Relaxed point defects in BiCuOS (P4/nmm)

Each is one defect in a periodic cell, named by the atoms that it adds and removes. Nearby atoms may have rearranged, and its site needn't be the most stable one. Unless it was free, the lattice is the bulk crystal's, which may come from another functional.

Ni in place of one Cu atom (Bi16Cu15NiO16S16, charge +1, atomic moments summing to 1.8 μB), relaxed in r2SCAN:
64
Lattice="-7.7169 -7.7169 0 7.7169 -7.7169 0 0 -7.7169 8.6238" pbc="T T T"
Cu -4.808 -10.603 0.007
Cu 2.907 -10.614 0.008
Cu -2.877 -8.699 0.009
Cu 0.948 -8.674 0.011
Cu 4.808 -8.679 0.004
Cu -0.94 -6.749 0.002
Cu -2.875 -4.799 0.008
Cu 0.95 -4.824 0.011
Cu 4.808 -4.821 0.004
S 2.853 -12.592 1.342
S -4.866 -8.624 1.343
S -0.993 -12.534 1.438
S -0.97 -8.679 1.434
S 2.878 -8.691 1.411
S 6.724 -8.683 1.437
S -0.969 -4.82 1.435
S 2.878 -4.808 1.411
Bi -2.899 -14.467 3.041
Bi 0.942 -14.466 3.05
Bi -6.764 -10.613 3.036
Bi -2.878 -10.625 3.036
Bi 0.952 -10.598 3.035
Bi 4.839 -10.586 3.037
Bi -2.87 -6.748 3.071
Bi 0.956 -6.749 3.05
O 0.963 -16.393 4.319
O -0.97 -14.465 4.308
O 2.897 -14.465 4.305
O -6.755 -12.526 4.317
O -2.894 -12.53 4.313
O 0.962 -12.538 4.319
O 4.835 -12.53 4.326
O -4.824 -10.599 4.288
O -0.967 -10.611 4.304
O 2.892 -10.616 4.287
O 6.751 -10.603 4.304
O -2.882 -8.683 4.326
O 0.961 -8.688 4.318
O 4.824 -8.685 4.314
O -0.954 -6.749 4.333
O 2.889 -6.748 4.305
Bi -0.945 -16.395 5.591
Bi 2.895 -16.395 5.58
Bi -4.827 -12.516 5.562
Bi -0.946 -12.536 5.593
Bi 2.895 -12.535 5.581
Bi 6.745 -12.514 5.591
Bi -0.973 -8.7 5.59
Bi 2.891 -8.698 5.559
S -2.882 -18.329 7.193
S 0.968 -18.308 7.185
S -2.864 -14.466 7.215
S 0.966 -14.466 7.195
S 4.845 -14.467 7.207
S -2.883 -10.603 7.194
S 0.968 -10.624 7.185
S -6.644 -14.465 7.326
Cu 0.89 -20.195 8.621
Cu -0.959 -18.321 8.617
Ni -4.707 -14.467 8.618
Cu 2.906 -14.467 8.618
Cu 6.771 -14.466 8.58
Cu -0.959 -10.613 8.618
Cu 0.89 -8.736 8.619

Ni in place of one Cu atom (Bi16Cu15NiO16S16, charge +3, atomic moments summing to 3.6 μB), loosely relaxed in r2SCAN:
64
Lattice="-7.7169 -7.7169 0 7.7169 -7.7169 0 0 -7.7169 8.6238" pbc="T T T"
Cu 0.895 -12.484 0.009
Cu -2.861 -8.713 0.013
Cu 0.95 -8.678 0.008
Cu 4.807 -8.676 0.005
Cu 2.913 -6.75 0.001
Cu -2.858 -4.784 0.014
Cu 0.951 -4.821 0.009
Cu 4.808 -4.823 0.005
Cu 0.893 -1.015 0.008
S 2.866 -12.589 1.299
S -4.853 -8.625 1.298
S -0.991 -12.531 1.425
S -0.958 -8.683 1.426
S 2.881 -8.687 1.376
S 6.725 -8.685 1.423
S -0.958 -4.815 1.426
S 2.883 -4.812 1.377
Bi -6.772 -10.616 3.049
Bi 0.941 -10.596 3.049
Bi -2.889 -14.468 3.055
Bi 0.935 -14.467 3.065
Bi -2.875 -10.62 3.055
Bi 4.839 -10.591 3.055
Bi -2.868 -6.747 3.075
Bi 0.957 -6.746 3.053
O -0.966 -18.318 4.309
O -2.888 -16.397 4.322
O 0.966 -16.395 4.313
O -4.826 -14.466 4.319
O -0.973 -14.463 4.323
O 2.895 -14.465 4.298
O -6.758 -12.531 4.319
O -2.889 -12.536 4.321
O 0.967 -12.537 4.313
O 4.836 -12.53 4.313
O -4.825 -10.598 4.285
O -0.966 -10.614 4.31
O 2.889 -10.618 4.284
O -2.883 -8.682 4.313
O 0.96 -8.681 4.318
O -0.954 -6.75 4.33
Bi -4.828 -12.512 5.549
Bi 2.893 -8.705 5.548
Bi -0.942 -16.401 5.582
Bi 2.898 -16.399 5.561
Bi -0.943 -12.527 5.584
Bi 2.902 -12.532 5.563
Bi 6.742 -12.516 5.582
Bi -0.975 -8.702 5.58
S -2.877 -18.339 7.212
S 0.963 -18.307 7.204
S 0.975 -14.466 7.224
S 4.848 -14.467 7.233
S -2.879 -10.594 7.211
S 0.964 -10.626 7.204
S -6.679 -14.466 7.338
S -2.878 -14.465 7.277
Cu -0.96 -18.322 8.61
Cu 2.901 -18.317 8.617
Ni -4.764 -14.465 8.599
Cu -0.929 -14.467 8.608
Cu 6.748 -14.465 8.613
Cu -0.96 -10.611 8.609
Cu 2.9 -10.617 8.618

Ni in place of one Cu atom (Bi16Cu15NiO16S16, charge -1), loosely relaxed in r2SCAN:
64
Lattice="-7.7169 -7.7169 0 7.7169 -7.7169 0 0 -7.7169 8.6238" pbc="T T T"
Cu 1.034 -12.592 0.034
Cu 0.957 -8.702 0.02
Cu 4.815 -8.7 0.023
Cu -6.65 -8.624 0.03
Cu 0.957 -4.819 0.01
Cu 4.811 -4.828 0.015
Cu -1.007 -14.477 0.123
Cu -0.854 -6.761 0.118
S -0.971 -12.518 1.436
S -0.984 -8.711 1.433
S 2.891 -8.683 1.436
S 6.756 -8.713 1.432
S -0.98 -4.805 1.432
S 2.89 -4.838 1.433
S 2.891 -12.518 1.455
S -4.821 -8.715 1.461
Bi 0.969 -14.48 3.014
Bi -6.737 -10.632 3.04
Bi -2.929 -10.631 3.036
Bi 0.969 -10.621 3.038
Bi 4.799 -10.619 3.029
Bi -2.914 -6.766 2.995
Bi -2.9 -14.479 3.064
Bi 0.955 -6.76 3.055
O -2.877 -16.388 4.35
O 0.965 -16.399 4.308
O -0.95 -14.48 4.299
O 2.894 -14.479 4.286
O 0.964 -12.559 4.307
O 4.827 -12.56 4.301
O 2.896 -10.681 4.264
O -4.822 -10.569 4.281
O -0.97 -10.62 4.313
O 6.754 -10.621 4.311
O -2.89 -8.681 4.306
O 0.949 -8.675 4.337
O -0.984 -6.763 4.289
O 2.89 -6.764 4.292
O 0.952 -4.852 4.34
O -2.879 -12.572 4.354
Bi -0.95 -16.415 5.58
Bi 2.896 -16.42 5.567
Bi -0.945 -12.542 5.579
Bi 2.895 -12.546 5.563
Bi 6.745 -12.55 5.569
Bi -0.967 -8.689 5.576
Bi -4.827 -12.623 5.665
Bi 2.892 -8.638 5.66
S -2.881 -18.329 7.205
S 0.979 -18.34 7.214
S -6.93 -14.466 7.237
S -2.684 -14.472 7.248
S 0.99 -14.476 7.221
S 4.84 -14.477 7.217
S -2.882 -10.621 7.21
S 0.983 -10.604 7.212
Ni -4.814 -14.525 7.611
Cu -0.953 -18.332 8.615
Cu 2.902 -18.329 8.614
Cu -3.03 -16.359 8.617
Cu 2.917 -14.485 8.608
Cu -3.028 -12.592 8.613
Cu -0.945 -10.619 8.613
Cu 2.908 -10.635 8.609

Ni in place of one Cu atom (Bi16Cu15NiO16S16, atomic moments summing to 1 μB), loosely relaxed in r2SCAN:
64
Lattice="-7.7169 -7.7169 0 7.7169 -7.7169 0 0 -7.7169 8.6238" pbc="T T T"
Cu 4.8 -8.656 0
Cu 4.805 -4.837 0.001
Ni -4.336 -6.743 0.455
S -0.996 -12.542 1.412
S 2.812 -12.513 1.386
S -4.907 -8.692 1.383
S -0.979 -8.683 1.424
S 2.865 -8.684 1.401
S 6.716 -8.666 1.414
S -0.978 -4.808 1.425
S 2.866 -4.808 1.399
Bi -2.906 -14.463 3.048
Bi 0.926 -14.461 3.017
Bi -6.78 -10.615 3.039
Bi -2.896 -10.622 3.047
Bi 0.939 -10.591 3.04
Bi 4.82 -10.584 3.05
Bi -2.886 -6.745 2.973
Bi 0.968 -6.745 3.037
O -2.907 -16.384 4.336
O 0.959 -16.391 4.305
O -0.983 -14.463 4.304
O 2.881 -14.463 4.25
O -6.757 -12.527 4.316
O -2.907 -12.539 4.335
O 0.958 -12.533 4.305
O 4.811 -12.52 4.289
O -4.836 -10.605 4.296
O -0.976 -10.615 4.295
O 2.881 -10.602 4.297
O 6.741 -10.593 4.295
O -2.906 -8.687 4.288
O 0.959 -8.68 4.317
O -0.935 -6.745 4.31
O 2.881 -6.745 4.316
Bi -0.939 -16.407 5.581
Bi 2.903 -16.379 5.554
Bi 6.768 -12.564 5.594
Bi -4.839 -12.531 5.596
Bi -0.939 -12.519 5.582
Bi 2.903 -12.546 5.554
Bi 2.878 -8.676 5.596
Bi -0.951 -8.643 5.595
S -6.822 -14.463 7.126
S -2.894 -18.333 7.193
S 0.948 -18.313 7.175
S 0.963 -14.462 7.181
S 4.811 -14.462 7.171
S -2.896 -10.591 7.194
S 0.947 -10.61 7.175
S -2.929 -14.461 7.278
Cu -0.959 -22.182 8.618
Cu 0.95 -20.312 8.587
Cu -0.931 -18.358 8.601
Cu 2.889 -18.317 8.589
Cu -2.882 -16.469 8.596
Cu 0.941 -16.392 8.623
Cu -6.774 -16.333 8.588
Cu -0.929 -14.462 8.606
Cu 2.899 -14.465 8.621
Cu -2.879 -12.455 8.597
Cu 0.941 -12.533 8.622
Cu -0.934 -10.569 8.602
Cu 2.893 -10.611 8.59

Ni in place of one Cu atom (Bi16Cu15NiO16S16, charge +2, atomic moments summing to 2.7 μB), loosely relaxed in r2SCAN:
64
Lattice="-7.7169 -7.7169 0 7.7169 -7.7169 0 0 -7.7169 8.6238" pbc="T T T"
Cu 0.895 -12.482 0.004
Cu -4.812 -10.61 0.006
Cu 2.906 -10.608 0.007
Cu -2.871 -8.704 0.012
Cu 0.948 -8.676 0.012
Cu 4.806 -8.677 0.009
Cu -2.868 -4.794 0.013
Cu 0.948 -4.822 0.012
Cu 4.806 -4.822 0.009
Cu 0.893 -1.016 0.003
S 2.856 -12.592 1.328
S -4.862 -8.624 1.328
S -0.997 -12.53 1.429
S -0.961 -8.682 1.429
S 2.881 -8.693 1.393
S 6.719 -8.685 1.428
S -0.96 -4.816 1.43
S 2.881 -4.806 1.393
Bi -2.896 -14.467 3.049
Bi -6.765 -10.614 3.038
Bi -2.88 -10.625 3.038
Bi 0.95 -10.599 3.037
Bi 4.837 -10.588 3.038
Bi 0.96 -6.747 3.049
Bi 0.94 -14.465 3.057
Bi -2.873 -6.746 3.063
O -0.966 -18.32 4.307
O -2.891 -16.4 4.319
O 0.965 -16.392 4.316
O -0.971 -14.465 4.31
O 2.897 -14.465 4.301
O -6.756 -12.53 4.317
O -2.892 -12.532 4.318
O 0.965 -12.538 4.317
O 4.837 -12.532 4.318
O -4.823 -10.602 4.292
O -0.967 -10.612 4.307
O 2.893 -10.612 4.291
O -2.881 -8.68 4.317
O 0.961 -8.684 4.317
O -0.957 -6.749 4.325
O 2.889 -6.749 4.312
Bi -0.943 -16.398 5.589
Bi 2.898 -16.397 5.571
Bi -4.828 -12.514 5.564
Bi -0.944 -12.532 5.591
Bi 2.9 -12.534 5.572
Bi 6.742 -12.516 5.593
Bi -0.975 -8.699 5.593
Bi 2.891 -8.7 5.565
S -2.877 -18.329 7.197
S 0.966 -18.307 7.193
S -2.856 -14.466 7.24
S 0.979 -14.466 7.218
S 4.842 -14.466 7.219
S -2.878 -10.602 7.197
S 0.966 -10.625 7.192
S -6.669 -14.466 7.335
Cu -0.96 -18.322 8.615
Ni -4.736 -14.467 8.603
Cu -0.929 -14.466 8.605
Cu 2.912 -14.467 8.612
Cu 6.753 -14.464 8.588
Cu -0.96 -10.612 8.615
